Relaxed structures: Fm-3m Au(110) on P2/c ZnWO4(010)

6 cells of Au(110) on 3 of ZnWO4(010), with [1-1-2] along [001]; the film is strained by −1.6% and −2.7% in the plane and +3.5% along its normal. The learned potential PET-MAD placed the film on the substrate, for up to three pairs of terminations. DFT then relaxed up to 6 Å on each side of the interface, with the rest of the substrate held and the rest of the film rigid, and the same atoms of each slab alone.

The interface (Au48O96W24Zn24), relaxed in r2SCAN+rVV10:
192
Lattice="0.0412 4.9081 0 -13.983 0 0 0 0 48" pbc="T T F"
O -10.501 2.785 7
O -5.84 2.785 7
O -1.179 2.785 7
O -12.753 4.588 7.001
O -8.092 4.588 7.001
O -3.431 4.588 7.001
Zn -9.318 1.235 7.536
Zn -4.657 1.235 7.536
Zn 0.004 1.235 7.536
W -11.628 3.686 8.046
W -6.967 3.686 8.046
W -2.306 3.686 8.046
O -10.622 0.275 8.573
O -5.961 0.275 8.573
O -1.3 0.275 8.573
O -12.67 2.187 8.573
O -8.009 2.187 8.573
O -3.348 2.187 8.573
O -12.632 4.616 9.749
O -7.971 4.616 9.749
O -3.31 4.616 9.749
O -10.617 2.75 9.752
O -5.956 2.75 9.752
O -1.295 2.75 9.752
W -11.643 1.228 10.221
W -6.982 1.228 10.221
W -2.321 1.228 10.221
Zn -9.292 3.682 10.966
Zn -4.631 3.682 10.966
Zn 0.03 3.682 10.966
O -10.453 0.475 11.319
O -5.792 0.475 11.319
O -1.131 0.475 11.319
O -12.837 1.979 11.318
O -8.176 1.979 11.318
O -3.515 1.979 11.318
O -10.431 2.93 12.695
O -5.77 2.93 12.695
O -1.109 2.93 12.695
O -12.812 4.432 12.695
O -8.151 4.432 12.695
O -3.49 4.432 12.695
Zn -9.312 1.227 13.014
Zn -4.651 1.227 13.014
Zn 0.01 1.227 13.014
W -11.622 3.681 13.806
W -6.961 3.681 13.806
W -2.3 3.681 13.806
O -10.636 0.316 14.246
O -5.975 0.316 14.246
O -1.314 0.316 14.246
O -12.649 2.138 14.246
O -7.988 2.138 14.246
O -3.327 2.138 14.246
O -10.615 2.77 15.445
O -5.954 2.77 15.445
O -1.293 2.77 15.445
O -12.628 4.592 15.445
O -7.967 4.592 15.445
O -3.306 4.592 15.445
W -11.642 1.227 15.885
W -6.981 1.227 15.885
W -2.32 1.227 15.885
Zn -9.291 3.681 16.677
Zn -4.63 3.681 16.677
Zn 0.031 3.681 16.677
O -10.452 0.476 16.996
O -5.791 0.476 16.996
O -1.13 0.476 16.996
O -12.833 1.978 16.996
O -8.171 1.978 16.996
O -3.511 1.978 16.996
O -10.431 2.93 18.384
O -5.77 2.93 18.384
O -1.109 2.93 18.384
O -12.812 4.432 18.384
O -8.151 4.432 18.384
O -3.49 4.432 18.384
Zn -9.312 1.227 18.703
Zn -4.651 1.227 18.703
Zn 0.01 1.227 18.703
W -11.622 3.681 19.495
W -6.961 3.681 19.495
W -2.3 3.681 19.495
O -10.636 0.316 19.935
O -5.975 0.316 19.935
O -1.314 0.316 19.935
O -12.649 2.138 19.935
O -7.988 2.138 19.935
O -3.327 2.138 19.935
O -10.615 2.77 21.134
O -5.954 2.77 21.134
O -1.293 2.77 21.134
O -12.628 4.592 21.134
O -7.967 4.592 21.134
O -3.306 4.592 21.134
W -11.642 1.227 21.574
W -6.981 1.227 21.574
W -2.32 1.227 21.574
Zn -9.291 3.681 22.366
Zn -4.63 3.681 22.366
Zn 0.031 3.681 22.366
O -10.452 0.476 22.685
O -5.791 0.476 22.685
O -1.13 0.476 22.685
O -12.833 1.978 22.685
O -8.171 1.978 22.685
O -3.511 1.978 22.685
O -10.423 2.926 24.084
O -5.771 2.935 24.078
O -1.119 2.938 24.066
O -12.799 4.427 24.067
O -8.147 4.432 24.079
O -3.496 4.439 24.084
Zn -13.971 1.229 24.386
Zn -9.294 1.227 24.407
Zn -4.664 1.232 24.405
W -11.622 3.675 25.18
W -6.959 3.684 25.19
W -2.297 3.689 25.179
O -10.631 0.306 25.628
O -5.978 0.314 25.63
O -1.321 0.324 25.606
O -12.635 2.131 25.609
O -7.979 2.146 25.631
O -3.325 2.149 25.628
O -5.934 2.761 26.836
O -1.266 2.774 26.802
O -12.646 4.587 26.805
O -7.978 4.606 26.837
O -10.587 2.743 26.856
O -3.325 4.617 26.856
W -11.63 1.212 27.263
W -6.976 1.23 27.305
W -2.32 1.241 27.261
Zn -13.947 3.678 27.979
Zn -9.247 3.677 28.045
Zn -4.664 3.685 28.049
O -1.135 0.425 28.321
O -12.815 2.026 28.325
O -10.541 0.339 28.391
O -5.815 0.419 28.382
O -8.137 2.041 28.382
O -3.409 2.112 28.389
Au -5.75 2.929 30.544
Au -8.101 4.431 30.54
Au -12.736 2.939 30.612
Au -1.105 4.42 30.612
Au -3.497 1.197 30.658
Au -10.389 1.257 30.651
Au -12.768 0.435 31.962
Au -5.82 0.423 31.966
Au -8.068 2.028 31.966
Au -1.116 2.017 31.962
Au -10.396 3.679 31.979
Au -3.448 3.683 31.981
Au -10.434 1.214 33.541
Au -3.449 1.237 33.544
Au -12.752 2.853 33.532
Au -5.769 2.857 33.548
Au -8.074 4.5 33.548
Au -1.09 4.508 33.533
Au -12.78 0.401 35.018
Au -5.779 0.404 35.023
Au -8.104 2.046 35.023
Au -1.101 2.051 35.018
Au -10.419 3.679 35.019
Au -3.422 3.68 35.02
Au -10.436 1.225 36.539
Au -3.445 1.225 36.539
Au -12.753 2.861 36.539
Au -5.761 2.861 36.539
Au -8.078 4.497 36.539
Au -1.087 4.497 36.539
Au -12.771 0.405 38.028
Au -5.78 0.405 38.028
Au -8.097 2.041 38.028
Au -1.105 2.041 38.028
Au -10.413 3.677 38.028
Au -3.422 3.677 38.028
Au -10.433 1.221 39.623
Au -3.442 1.221 39.623
Au -12.75 2.857 39.623
Au -5.758 2.857 39.623
Au -8.075 4.493 39.623
Au -1.084 4.493 39.623
Au -12.767 0.403 40.986
Au -5.776 0.403 40.986
Au -8.092 2.039 40.986
Au -1.101 2.039 40.986
Au -10.409 3.675 40.986
Au -3.418 3.675 40.986

The strained slab of Fm-3m Au(110) alone (Au48), relaxed in r2SCAN+rVV10:
48
Lattice="0.0412 4.9081 0 -13.983 0 0 0 0 24" pbc="T T F"
Au -10.423 1.222 6.829
Au -3.431 1.222 6.831
Au -12.741 2.857 6.83
Au -5.747 2.859 6.83
Au -8.064 4.495 6.829
Au -1.074 4.495 6.831
Au -12.761 0.404 8.17
Au -5.77 0.405 8.171
Au -8.086 2.041 8.169
Au -1.095 2.041 8.172
Au -10.403 3.677 8.169
Au -3.412 3.677 8.172
Au -10.427 1.224 9.767
Au -3.436 1.224 9.769
Au -12.743 2.861 9.768
Au -5.754 2.86 9.768
Au -8.07 4.496 9.768
Au -1.077 4.497 9.768
Au -12.766 0.408 11.235
Au -5.775 0.407 11.234
Au -8.092 2.043 11.234
Au -1.1 2.044 11.234
Au -10.408 3.679 11.234
Au -3.417 3.679 11.234
Au -10.431 1.226 12.765
Au -3.439 1.226 12.765
Au -12.747 2.862 12.765
Au -5.756 2.862 12.765
Au -8.073 4.498 12.765
Au -1.081 4.498 12.765
Au -12.766 0.406 14.254
Au -5.774 0.406 14.254
Au -8.091 2.042 14.254
Au -1.1 2.042 14.254
Au -10.408 3.678 14.254
Au -3.416 3.678 14.254
Au -10.427 1.222 15.849
Au -3.436 1.222 15.849
Au -12.744 2.858 15.849
Au -5.753 2.858 15.849
Au -8.069 4.494 15.849
Au -1.078 4.494 15.849
Au -12.762 0.404 17.212
Au -5.77 0.404 17.212
Au -8.087 2.04 17.212
Au -1.095 2.04 17.212
Au -10.404 3.676 17.212
Au -3.412 3.676 17.212
